Relaxed structures from a DFT study of gaseous ReO2H; name: hydridodioxorhenium

They can include metastable forms and fragments. An ion may have rearranged or come apart. Learned potentials proposed many of the starting structures.

The neutral form of Re(O)2H (1 H, 2 O and 1 Re atoms, triplet), relaxed in ωB97X-D3(BJ):
4
pbc="F F F"
Re -0.101 -0.102 -0.067
O -0.264 0.831 -1.47
O -1.116 -0.133 1.289
H 1.48 -0.596 0.248

The cation of Re(O)2H (1 H, 2 O and 1 Re atoms, charge +1, doublet), relaxed in ωB97X-D3(BJ):
4
pbc="F F F"
Re -0.049 0.158 -0.472
O 0.642 1.311 0.485
O 0.819 -1.242 -0.389
H -1.412 -0.227 0.377

The anion of Re(O)2H (1 H, 2 O and 1 Re atoms, charge -1, doublet), relaxed in ωB97X-D3(BJ):
4
pbc="F F F"
Re 0.06 0.007 -0.008
O 0.675 1.572 0.354
O 0.875 -1.379 -0.622
H -1.61 -0.2 0.275
